Relaxed structures: amorphous SiO2/HfO2 with an oxide layer of 75% Ti and 25% Cs

Each slab has the added oxide between SiO2 below and HfO2 above. Learned potentials melted, quenched and relaxed it. DFT then relaxed only its middle, for up to 12 steps.

A slab (Cs2Hf24O109Si24Ti6), relaxed in r2SCAN:
165
Lattice="10.5 0 0 0 10.5 0 0 0 29" pbc="T T F"
O 4.413 2.258 5.161
O 3.94 5.146 5.211
O 2.058 3.404 5.35
O 4.41 7.723 5.465
O 2.868 0.084 5.622
O 1.858 6.798 5.62
O 5.436 10.142 5.552
Si 3.628 3.621 5.695
O 9.622 7.086 5.669
O 7.02 7.79 5.827
Si 4.308 0.776 5.91
O 0.536 1.276 5.858
Si 3.434 6.524 5.947
O 0.703 9.109 6.039
Si 5.616 8.594 6.116
O 10.113 3.799 6.19
Si 0.883 2.815 6.279
O 7.891 5.193 6.3
Si 0.564 7.515 6.297
Si 8.194 6.815 6.42
Si 1.424 10.497 6.358
O 8.135 2.381 7.011
Si 8.693 3.921 6.964
O 3.928 3.719 7.284
O 4.317 1.161 7.501
O 3.536 6.479 7.557
O 5.439 8.671 7.733
O 1.507 2.741 7.795
O 0.491 7.145 7.893
O 1.609 0.13 7.98
O 6.822 0.281 8.029
O 8.406 7.182 8.001
Si 4.563 2.6 8.238
Si 7.302 1.797 8.296
O 6.127 2.892 8.336
O 8.848 4.271 8.524
Si 1.221 1.483 8.782
Si 9.74 7.282 8.94
Si 6.03 9.64 8.883
O 10.134 1.553 9.003
Si 3.588 6.545 9.226
O 5.195 6.561 9.608
O 9.786 8.758 9.617
O 4.057 2.642 9.735
O 7.793 1.809 9.837
O 2.685 7.805 9.793
O 7.074 8.882 9.844
O 4.795 10.146 9.811
Si 8.942 4.733 10.047
O 9.833 6.101 10.063
O 1.86 1.518 10.266
Si 9.31 1.884 10.349
O 3.033 5.387 10.292
O 7.46 5.141 10.468
Si 6.106 5.921 10.819
O 9.534 3.43 10.877
Si 3.193 2.109 10.962
Si 9.884 9.51 11.068
O 9.605 0.621 11.312
Si 2.176 8.258 11.298
O 0.968 9.367 11.377
Si 4.596 10.065 11.429
O 5.217 4.764 11.501
Si 7.107 8.661 11.456
Si 3.602 4.832 11.749
O 6.54 7.176 11.777
O 3.979 1.012 11.861
O 2.912 3.356 11.934
O 8.652 8.834 11.924
O 3.519 8.964 11.913
O 6.066 9.773 12.026
O 1.602 7.092 12.25
O 3.562 5.471 13.238
Ti 0.747 7.041 13.922
O 6.64 5.266 14.056
O 9.951 5.788 14.126
O 10.294 8.478 14.246
Ti 4.92 5.49 14.595
O 6.183 9.768 14.559
Ti 8.218 5.844 14.894
Cs 2.731 1.339 15.038
Cs 7.044 2.105 15.185
O 1.998 7.244 15.301
O 4.934 7.125 15.452
O 7.911 7.518 15.511
Ti 6.295 8.688 15.781
O 4.574 4.42 15.952
Ti 9.668 9.07 15.953
O 8.239 4.72 16.22
O 0.619 10.075 16.245
O 4.361 9.336 16.344
O 8.143 10.008 16.264
Ti 3.332 7.706 16.408
O 3.244 6.32 17.727
O 9.742 8.587 17.801
O 6.34 3.44 17.924
O 2.64 8.685 17.946
O 6.315 8.7 17.901
O 2.785 0.742 18.042
O 9.844 3.4 18.005
O 2.666 3.664 17.988
O 6.225 0.704 18.066
Hf 4.634 4.642 18.103
O 9.852 5.926 18.121
O 6.305 5.952 18.057
O 9.723 0.627 18.241
Hf 8.044 4.676 18.266
Hf 0.997 10.003 18.311
Hf 4.525 9.986 18.322
Hf 7.972 9.986 18.367
Hf 0.92 4.555 18.46
Hf 2.785 2.141 19.547
Hf 6.268 2.136 19.539
Hf 6.289 7.301 19.526
Hf 9.77 7.336 19.536
Hf 9.738 2.086 19.595
O 4.524 3.258 19.648
Hf 2.818 7.332 19.563
O 0.974 8.485 19.739
O 4.526 8.509 19.711
O 8.053 8.487 19.749
O 8.029 3.248 19.777
O 1.001 3.237 19.926
O 1.19 5.944 19.948
O 1.074 0.736 19.994
O 7.953 0.737 20.026
O 4.495 0.758 20.011
O 4.49 5.955 19.959
O 8.029 5.973 19.984
O 2.78 1.872 21.669
O 6.281 1.87 21.667
O 9.782 1.87 21.667
O 2.78 7.123 21.677
O 6.279 7.121 21.672
O 9.785 7.12 21.675
O 2.782 4.597 21.869
O 6.281 4.596 21.868
O 9.784 4.595 21.867
O 2.783 9.845 21.866
O 6.283 9.845 21.864
O 9.786 9.844 21.867
Hf 1.034 0.46 22.154
Hf 4.533 0.46 22.152
Hf 8.035 0.458 22.151
Hf 1.033 5.711 22.161
Hf 4.532 5.711 22.16
Hf 8.033 5.709 22.158
Hf 2.781 3.123 23.255
Hf 6.282 3.121 23.253
Hf 9.783 3.121 23.253
Hf 2.783 8.376 23.259
Hf 6.283 8.374 23.256
Hf 9.785 8.373 23.258
O 1.03 1.828 23.626
O 4.535 1.829 23.623
O 8.032 1.829 23.621
O 1.031 7.078 23.635
O 4.538 7.08 23.632
O 8.03 7.081 23.627
O 1.033 4.268 23.683
O 4.531 4.269 23.683
O 8.032 4.269 23.681
O 1.035 9.52 23.683
O 4.532 9.522 23.68
O 8.034 9.521 23.679

A slab (Cs2Hf24O109Si24Ti6), relaxed in r2SCAN:
165
Lattice="10.5 0 0 0 10.5 0 0 0 30" pbc="T T F"
O 0.461 9.756 5.467
O 0.655 1.933 5.573
O 9.621 7.134 5.662
O 3.019 0.403 5.9
O 9.746 4.379 5.966
Si 1.363 0.512 6.077
Si 9.87 8.713 6.161
O 8.379 9.39 6.151
Si 10.28 2.947 6.557
Si 9.252 5.818 6.61
O 5.738 10.232 6.58
O 7.651 5.815 7.016
O 3.642 8.702 7.018
Si 4.124 10.233 6.957
O 8.962 2.128 7.095
O 4.944 6.432 7.094
Si 7.14 9.61 7.208
O 2.16 6.698 7.557
O 0.056 8.493 7.614
O 1.25 0.537 7.693
Si 3.674 7.267 7.729
Si 6.43 6.566 7.808
O 0.745 3.134 7.873
Cs 5.5 3.248 7.891
O 6.796 8.162 7.871
O 10.139 5.967 7.966
Si 0.728 7.141 8.209
O 7.773 0.113 8.321
O 4.055 0.388 8.451
Si 8.644 1.46 8.547
Si 0.999 1.764 8.73
O 10.076 1.121 9.201
O 6.143 5.999 9.33
O 3.961 7.389 9.324
O 8.103 2.646 9.558
O 2.236 1.855 9.684
O 0.811 7.352 9.78
Si 3.597 1.01 9.96
Si 4.875 6.383 10.299
O 4.123 4.951 10.531
O 9.02 8.766 10.479
O 4.454 2.292 10.57
Si 0.006 8.209 10.921
O 3.368 10.346 11.025
Si 8.792 2.375 11.087
O 10.422 2.674 11.082
O 0.879 9.562 11.057
O 8.369 0.815 11.172
Si 3.914 3.623 11.496
Si 8.24 9.758 11.527
O 5.507 7.066 11.574
O 6.662 9.387 11.625
O 2.339 3.507 11.855
Si 2.04 10.107 12.036
O 10.341 7.212 12.16
Si 1.052 2.588 12.287
O 8.196 3.22 12.308
O 1.63 1.099 12.511
Si 5.962 8.259 12.615
O 4.809 3.761 12.819
O 8.969 9.624 12.956
O 2.219 9.088 13.223
O 4.695 8.741 13.417
O 0.246 3.043 13.597
O 4.085 6.128 13.722
O 7.161 7.904 13.678
Ti 10.397 6.713 13.929
Ti 9.022 3.545 13.972
Ti 3.163 7.691 14.128
Si 4.683 4.716 14.203
O 9.301 5.267 14.234
O 1.584 6.639 14.314
Si 8.364 8.856 14.266
Cs 5.05 0.853 14.85
O 6.157 4.923 14.877
O 9.534 7.979 14.915
O 3.755 3.9 15.229
O 8.349 2.471 15.275
O 7.922 10.037 15.267
O 3.332 8.087 15.847
O 0.232 1.07 15.874
Ti 8.943 0.898 16.058
O 2.66 1.796 16.615
Ti 6.421 5.423 16.658
O 5.391 6.941 16.903
Si 1.379 0.885 17.009
Ti 3.314 3.467 17.012
O 8.149 5.059 17.107
Si 4.342 8.156 17.102
O 5.119 9.561 17.225
O 1.766 9.835 17.162
O 5.302 4.201 17.412
O 1.861 4.361 17.431
O 8.878 0.597 17.765
O 0.92 1.175 18.619
O 3.54 8.173 18.6
O 3.715 3.02 18.886
Hf 8.643 4.896 19.035
O 7.068 8.589 19.017
O 6.757 5.912 19.068
O 10.462 6.068 19.062
Hf 1.86 9.678 19.139
O 3.542 0.325 19.235
O 6.771 0.631 19.161
O 10.384 9.015 19.229
Hf 5.294 9.774 19.234
O 3.44 5.544 19.317
Hf 1.486 4.659 19.398
Hf 8.543 9.865 19.353
O 10.114 3.51 19.478
Hf 5.232 4.47 19.498
O 7.279 3.472 19.595
Hf 0.206 1.863 20.477
Hf 3.479 1.847 20.562
Hf 3.49 7.08 20.585
Hf 6.943 7.239 20.603
Hf 10.427 7.385 20.619
O 1.844 8.282 20.637
Hf 6.817 1.892 20.672
O 1.799 3.098 20.727
O 5.136 8.333 20.694
O 8.806 0.876 20.862
O 5.136 3.063 20.946
O 1.685 0.519 21.02
O 8.661 5.868 20.961
O 8.654 8.44 20.955
O 5.206 0.558 21.108
O 5.249 5.829 21.116
O 1.623 5.857 21.091
O 3.459 1.747 22.722
O 6.961 1.748 22.722
O 10.462 1.746 22.724
O 3.463 6.997 22.72
O 6.965 6.999 22.719
O 10.465 6.999 22.718
O 3.463 4.471 22.917
O 6.96 4.47 22.917
O 10.459 4.47 22.919
O 3.462 9.72 22.915
O 6.964 9.722 22.916
O 10.462 9.719 22.918
Hf 1.711 0.334 23.206
Hf 5.213 0.335 23.204
Hf 8.713 0.336 23.207
Hf 1.711 5.584 23.202
Hf 5.212 5.586 23.203
Hf 8.709 5.584 23.204
Hf 3.461 2.998 24.306
Hf 6.959 2.998 24.306
Hf 10.46 2.998 24.308
Hf 3.462 8.248 24.304
Hf 6.963 8.249 24.304
Hf 10.462 8.246 24.305
O 1.712 1.702 24.679
O 5.211 1.702 24.677
O 8.713 1.703 24.679
O 1.711 4.144 24.73
O 5.211 4.144 24.731
O 8.708 4.144 24.733
O 1.711 6.952 24.673
O 5.214 6.954 24.674
O 8.712 6.953 24.675
O 1.712 9.393 24.732
O 5.211 9.394 24.729
O 8.711 9.395 24.733

A slab (Cs2Hf24O109Si24Ti6), relaxed in r2SCAN:
165
Lattice="10.5 0 0 0 10.5 0 0 0 29" pbc="T T F"
O 3.448 8.718 5.131
O 0.634 7.739 5.286
O 6.03 9.548 5.261
O 8.596 8.468 5.62
O 4.009 0.845 5.728
Si 4.506 9.771 5.843
O 7.993 0.663 5.893
Si 2.166 7.961 5.857
O 9.42 3.087 6.011
Si 7.485 9.611 6.034
O 9.349 5.873 6.103
O 2.666 6.396 6.083
O 3.148 3.468 6.195
Si 9.773 7.464 6.175
O 10.472 0.589 6.277
Si 9.185 1.55 6.571
Si 3.411 1.947 6.79
Si 9.834 4.478 6.816
Si 2.521 4.906 6.791
O 0.948 4.583 6.965
O 1.863 9.152 6.971
Si 1.078 0.036 7.333
O 2.069 1.305 7.448
O 4.611 9.432 7.44
O 7.209 9.273 7.597
O 10.144 7.732 7.752
O 4.399 2.02 8.088
O 3.348 5.159 8.149
O 8.902 1.745 8.171
O 9.188 4.302 8.305
Si 5.838 8.989 8.395
O 0.243 10.16 8.673
O 5.655 7.423 8.783
Si 8.638 3.039 9.1
Si 10.496 8.572 9.087
Si 3.839 1.924 9.648
O 7.142 3.271 9.619
Si 3.421 4.813 9.713
O 1.382 7.903 9.685
O 5.884 9.789 9.824
O 2.963 3.278 9.892
O 9.076 8.4 9.866
O 2.953 0.617 10.096
O 4.92 5.264 10.223
Si 5.415 6.835 10.275
O 9.505 3.025 10.48
O 2.314 5.628 10.563
O 5.036 2.207 10.69
Si 2.381 7.233 10.819
O 4.003 7.591 10.786
Si 6.582 2.536 10.963
O 6.922 6.976 10.98
O 7.339 1.118 11.065
Si 8.252 7.984 11.205
O 1.109 1.785 11.317
Si 6.406 10.278 11.329
Si 1.952 0.38 11.403
O 0.742 9.76 11.441
Si 10.374 2.622 11.696
O 7.552 9.258 11.875
O 1.716 7.552 12.25
O 9.53 7.622 12.168
O 6.88 3.392 12.304
O 5.315 0.038 12.425
Si 0.411 8.496 12.512
O 2.741 0.377 12.757
O 10.175 3.134 13.122
Cs 3.246 3.483 13.483
Si 7.141 3.426 13.916
O 0.244 9.051 13.977
Ti 4.05 10.275 13.993
O 4.828 8.62 14.115
O 8.158 4.641 14.391
O 3.494 6.238 14.378
O 7.503 2.011 14.65
Ti 10.052 4.271 14.696
O 0.925 5.345 14.731
O 5.833 3.828 14.773
Si 4.609 7.256 14.949
O 4.808 1.107 15.041
Cs 7.78 9.396 15.059
O 6.12 6.699 15.196
O 2.699 9.867 15.177
Ti 1.037 9.314 15.673
Ti 6.083 2.004 15.953
O 10.091 3.433 16.144
Hf 2.35 5.945 16.125
Hf 6.843 5.194 16.237
O 10.454 0.046 16.306
O 3.283 4.197 16.378
O 3.905 7.473 16.407
O 0.828 7.594 16.362
O 6.158 3.489 17.186
O 8.462 5.492 17.367
O 6.203 1.075 17.517
O 8.687 2.049 17.946
O 0.634 5.515 17.884
O 5.769 5.845 17.894
O 8.772 9.074 17.923
O 0.739 2.115 18.128
Hf 4.303 4.051 18.121
O 5.858 9.102 18.127
O 3.799 1.998 18.188
Hf 9.894 3.739 18.208
O 3.225 5.893 18.156
Hf 10.033 7.431 18.191
O 3.395 9.407 18.153
Hf 9.929 0.381 18.297
Hf 4.429 7.612 18.437
O 0.783 9.12 18.375
Ti 4.59 0.301 18.546
Hf 7.195 2.084 19.354
Hf 7.108 5.569 19.518
O 8.317 7.194 19.465
Hf 7.323 9.036 19.466
Hf 2.082 2.101 19.587
O 8.305 3.916 19.553
Hf 1.815 5.648 19.599
O 8.303 0.345 19.701
O 3.013 3.925 19.69
Ti 2.088 9.319 19.669
O 5.762 3.841 19.849
O 2.935 7.616 19.856
O 0.623 0.424 20.022
O 3.154 0.375 19.985
O 5.766 0.485 19.975
O 0.51 3.925 19.974
O 0.386 7.151 19.968
O 5.787 7.317 20.008
O 1.685 2.133 21.636
O 6.935 2.123 21.637
O 1.687 5.622 21.631
O 6.936 5.625 21.634
O 1.687 9.124 21.635
O 6.937 9.119 21.636
O 4.41 2.123 21.83
O 9.658 2.128 21.827
O 4.411 5.622 21.827
O 9.661 5.625 21.824
O 4.411 9.122 21.827
O 9.663 9.128 21.83
Hf 0.275 0.378 22.12
Hf 5.526 0.372 22.121
Hf 0.278 3.877 22.117
Hf 5.526 3.874 22.12
Hf 0.278 7.374 22.115
Hf 5.529 7.372 22.12
Hf 2.941 2.124 23.218
Hf 8.191 2.125 23.22
Hf 2.942 5.622 23.216
Hf 8.194 5.623 23.217
Hf 2.942 9.121 23.218
Hf 8.193 9.123 23.219
O 1.649 0.38 23.589
O 4.089 0.371 23.643
O 6.898 0.373 23.59
O 9.339 0.376 23.645
O 1.65 3.88 23.593
O 4.091 3.873 23.644
O 6.901 3.877 23.59
O 9.342 3.875 23.643
O 1.651 7.373 23.587
O 4.091 7.372 23.644
O 6.901 7.374 23.594
O 9.343 7.373 23.64

A slab (Cs2Hf24O109Si24Ti6), relaxed in r2SCAN:
165
Lattice="10.5 0 0 0 10.5 0 0 0 29" pbc="T T F"
O 6.463 9.793 5.146
O 0.962 0.732 5.199
O 8.982 10.395 5.206
O 3.79 0.089 5.427
O 9.45 2.54 5.447
O 8.366 7.775 5.383
O 7.145 3.904 5.526
Si 7.912 9.303 5.725
Si 9.97 1.032 5.807
O 9.337 5.275 5.756
O 4.889 5.607 5.83
O 4.597 8.189 5.874
Si 5.062 9.721 5.984
Si 2.286 0.317 6.063
O 4.737 3.018 6.07
Si 8.681 3.822 6.094
Si 5.747 4.28 6.261
Si 9.066 6.73 6.438
Si 4.341 6.861 6.735
O 0.046 7.358 6.768
O 1.889 9.407 6.775
O 2.49 1.681 6.937
O 2.732 6.909 7.08
Si 3.699 2.698 7.259
Si 1.471 7.931 7.332
O 9.979 0.842 7.423
O 7.829 9.237 7.358
O 5.452 10.163 7.523
O 8.748 3.639 7.714
O 8.011 6.479 7.698
O 3.157 4.156 7.8
O 6.177 4.528 7.812
O 5.326 6.929 8.044
O 0.675 4.201 8.438
Si 6.609 5.971 8.419
Si 6.807 9.943 8.413
O 4.516 2.015 8.478
Si 9.305 0.698 8.924
O 7.603 0.78 8.857
Si 9.738 3.627 9.001
Si 2.16 4.386 9.016
O 1.375 7.984 8.973
O 9.767 2.144 9.607
O 6.625 8.86 9.604
O 2.534 5.768 9.725
O 9.772 10.013 9.808
Si 3.951 2.379 10.014
O 2.547 3.19 10.038
O 6.729 5.747 9.964
Si 1.703 7.052 10.241
O 9.331 4.531 10.308
O 3.486 1.097 10.869
O 4.969 3.243 10.98
O 0.437 6.449 11.018
Si 6.148 8.827 11.121
O 4.658 9.391 11.13
O 2.537 7.752 11.42
Si 9.715 5.567 11.497
Si 6.992 6.176 11.464
O 8.503 6.624 11.687
O 7.183 2.224 11.807
O 6.049 7.4 11.842
Si 3.868 0.002 11.954
O 7.188 9.743 12.007
Si 6.089 3.4 12.119
Cs 10.309 0.382 12.23
O 6.675 4.866 12.331
O 2.582 9.934 12.736
Ti 6.723 0.766 12.77
Si 2.495 8.28 12.945
O 4.944 0.607 13.029
O 9.874 4.875 12.977
O 5.661 3.08 13.689
O 1.107 7.914 13.707
O 3.784 7.859 13.802
O 7.329 1.177 14.473
Ti 9.108 5.066 14.675
O 8.08 6.525 14.842
Si 6.675 2.681 14.925
Cs 2.864 3.583 15.114
O 7.92 3.66 15.098
Ti 0.985 7.504 15.522
O 7.524 9.239 15.463
O 2.358 6.33 15.692
O 10.391 5.517 15.833
Hf 3.966 7.486 15.766
Ti 6.37 10.472 15.922
O 5.74 2.049 16.09
O 5.153 5.975 16.088
O 9.885 8.458 16.232
O 1.947 8.85 16.222
O 4.975 9.365 16.184
Ti 8.184 7.661 16.256
O 6.724 0.223 17.703
O 8.915 6.668 17.714
O 6.713 7.659 17.661
O 1.581 0.645 17.805
Hf 0.494 9.388 17.83
O 9.533 0.458 17.859
O 1.385 3.765 17.853
O 4.122 3.838 17.881
O 6.597 3.903 17.894
O 4.016 7.469 17.931
O 9.375 3.723 17.981
Hf 5.372 5.541 18.056
O 1.017 7.333 18.059
O 4.2 0.423 18.237
Hf 5.42 2.201 18.247
Hf 0.121 5.465 18.152
Hf 0.228 2.128 18.384
Hf 5.319 9.132 18.379
Hf 8.152 0.283 19.385
Ti 2.751 0.47 19.435
Hf 2.785 3.875 19.432
Hf 7.984 3.902 19.402
Hf 8.014 7.357 19.413
O 6.951 2.025 19.535
Hf 2.628 7.357 19.461
O 1.754 9.314 19.477
O 1.6 5.548 19.649
O 6.836 5.712 19.558
O 9.455 9.028 19.622
O 6.877 9.152 19.714
O 1.683 2.065 19.812
O 4.115 5.625 19.79
O 9.431 2.04 19.929
O 4.185 2.232 19.901
O 9.411 5.579 19.877
O 4.131 8.989 19.959
O 3.006 0.347 21.538
O 8.259 0.353 21.524
O 3.007 3.837 21.545
O 8.259 3.849 21.524
O 3.009 7.335 21.537
O 8.261 7.347 21.521
O 0.284 0.349 21.733
O 5.53 0.349 21.721
O 0.285 3.847 21.736
O 5.532 3.847 21.727
O 0.287 7.35 21.728
O 5.533 7.345 21.718
Hf 4.412 2.097 22.023
Hf 9.669 2.099 22.016
Hf 4.415 5.595 22.023
Hf 9.67 5.599 22.012
Hf 4.416 9.095 22.015
Hf 9.671 9.099 22.013
Hf 1.752 0.345 23.124
Hf 7 0.35 23.106
Hf 1.75 3.844 23.129
Hf 7.004 3.85 23.109
Hf 1.752 7.344 23.122
Hf 7.003 7.349 23.104
O 3.043 2.09 23.502
O 5.851 2.099 23.543
O 8.29 2.103 23.481
O 0.599 5.599 23.549
O 3.042 5.594 23.497
O 5.852 5.602 23.543
O 8.291 5.603 23.476
O 3.043 9.091 23.485
O 5.852 9.099 23.536
O 8.291 9.1 23.474
O 0.6 2.096 23.553
O 0.601 9.097 23.55

A slab (Cs2Hf24O109Si24Ti6), relaxed in r2SCAN:
165
Lattice="10.5 0 0 0 10.5 0 0 0 29" pbc="T T F"
O 3.967 4.629 5.05
O 3.258 1.998 5.285
O 1.226 3.705 5.341
O 4.621 7.228 5.383
Si 2.859 3.557 5.645
O 6.643 5.344 5.713
Si 5.016 5.669 5.797
O 6.356 9.007 6.047
O 9.648 1.973 6.114
O 9.304 4.615 6.093
O 3.869 9.921 6.102
O 8.404 7.239 6.151
Si 10.417 3.417 6.324
Si 4.815 8.59 6.317
O 8.76 9.915 6.274
Si 3.644 0.997 6.532
Si 8.084 5.656 6.478
Si 7.81 8.662 6.679
Si 8.967 0.831 7.062
O 5.014 1.647 7.121
O 2.965 3.715 7.256
O 4.716 5.544 7.375
O 7.546 1.38 7.62
O 2.458 1.23 7.674
O 0.539 3.223 7.843
O 4.599 8.04 7.846
O 2.336 6.853 8.03
O 8.011 5.58 8.106
Si 2.073 2.758 8.209
Si 6.07 1.26 8.268
Si 3.93 6.607 8.273
O 7.625 8.585 8.312
O 9.85 0.458 8.357
O 5.637 10.237 8.636
O 10.43 6.488 8.83
O 0.984 8.976 8.922
Si 1.226 7.407 9.096
Si 9.107 5.694 9.269
Si 6.772 9.374 9.489
O 6.142 2.184 9.599
Si 0.114 10.156 9.557
O 2.268 3.002 9.773
O 9.449 4.217 9.831
O 4.063 6.151 9.833
O 1.025 0.772 10.249
O 7.521 0.09 10.327
O 8.465 6.505 10.502
O 1.492 7.466 10.698
O 6.31 8.369 10.665
O 9.995 9.293 10.838
Si 6.981 1.546 10.861
Si 1.596 2.085 10.953
O 8.273 2.397 11.333
Si 9.414 3.538 11.293
Si 4.094 5.675 11.398
O 0.351 2.889 11.623
O 4.464 4.096 11.594
Si 0.517 8.31 11.717
O 2.834 1.643 11.88
O 5.936 1.508 12.086
Si 8.86 6.336 12.057
O 5.323 6.45 12.103
Si 6.276 7.723 12.163
O 2.792 6.033 12.282
Ti 4.38 2.465 12.406
O 9.018 4.73 12.367
O 10.199 7.111 12.464
O 7.65 7.089 12.8
O 1.223 9.154 12.869
O 5.858 8.783 13.287
O 2.117 3.79 13.543
Ti 2.22 5.491 13.947
O 1.147 1.23 14.096
O 4.209 2.377 14.169
O 3.536 9.223 14.341
Ti 1.88 9.998 14.387
Si 5.092 9.037 14.701
Ti 2.323 2.389 14.758
Cs 6.846 4.872 14.863
O 0.629 5.564 15.03
O 3.709 5.583 14.951
O 5.714 10.433 15.278
Cs 8.767 0.789 15.383
O 2.956 0.947 15.836
O 5.253 7.85 15.823
O 1.045 9.426 15.809
O 1.707 3.461 16.233
Si 0.41 4.536 16.237
Ti 4.733 1.137 16.285
O 9.486 3.775 16.322
O 5.628 2.685 16.46
Ti 3.869 6.612 16.508
O 2.305 7.311 16.478
Hf 1.645 8.881 17.666
O 0.626 5.009 17.817
O 3.902 5.099 17.799
O 4.65 10.468 17.773
O 7.341 4.729 18.042
O 10.495 10.127 18.026
O 7.475 10.012 18.129
O 7.49 2.234 18.229
O 3.839 2.384 18.229
O 7.415 7.504 18.233
O 0.197 7.606 18.181
O 4.059 7.704 18.224
O 0.404 2.402 18.325
Hf 2.155 3.487 18.429
Hf 5.737 3.454 18.374
Hf 9.069 3.504 18.372
Hf 5.773 8.811 18.507
Hf 9.053 8.8 18.695
O 2.249 10.225 19.182
Hf 3.928 0.842 19.619
Hf 0.399 0.87 19.646
Hf 7.367 6.048 19.649
Hf 7.421 0.849 19.72
O 9.237 4.971 19.736
Hf 0.482 6.184 19.655
Hf 3.885 6.217 19.665
O 2.182 4.901 19.836
O 5.563 4.956 19.822
O 5.647 10.134 20.025
O 2.174 2.127 20.131
O 5.678 2.196 20.055
O 9.152 2.193 20.119
O 2.126 7.42 20.097
O 5.689 7.46 20.14
O 9.137 10.172 20.133
O 9.15 7.421 20.188
O 0.408 1.03 21.79
O 3.913 1.03 21.795
O 7.409 1.032 21.793
O 0.41 6.279 21.791
O 3.912 6.28 21.793
O 7.405 6.281 21.795
O 0.412 3.555 21.986
O 3.913 3.557 21.986
O 7.407 3.558 21.988
O 0.41 8.807 21.986
O 3.913 8.807 21.987
O 7.408 8.809 21.985
Hf 2.163 2.441 22.273
Hf 5.66 2.44 22.278
Hf 9.159 2.441 22.275
Hf 2.161 7.692 22.272
Hf 5.661 7.69 22.276
Hf 9.159 7.692 22.275
Hf 0.412 5.027 23.374
Hf 3.912 5.027 23.377
Hf 7.409 5.026 23.379
Hf 0.411 10.279 23.375
Hf 3.913 10.276 23.378
Hf 7.411 10.277 23.377
O 2.157 1.072 23.747
O 9.163 1.071 23.75
O 2.158 6.321 23.744
O 9.162 6.318 23.745
O 5.664 1.071 23.753
O 2.164 3.879 23.801
O 5.659 3.876 23.808
O 9.16 3.877 23.801
O 5.66 6.32 23.751
O 2.163 9.131 23.799
O 5.661 9.128 23.804
O 9.16 9.129 23.801
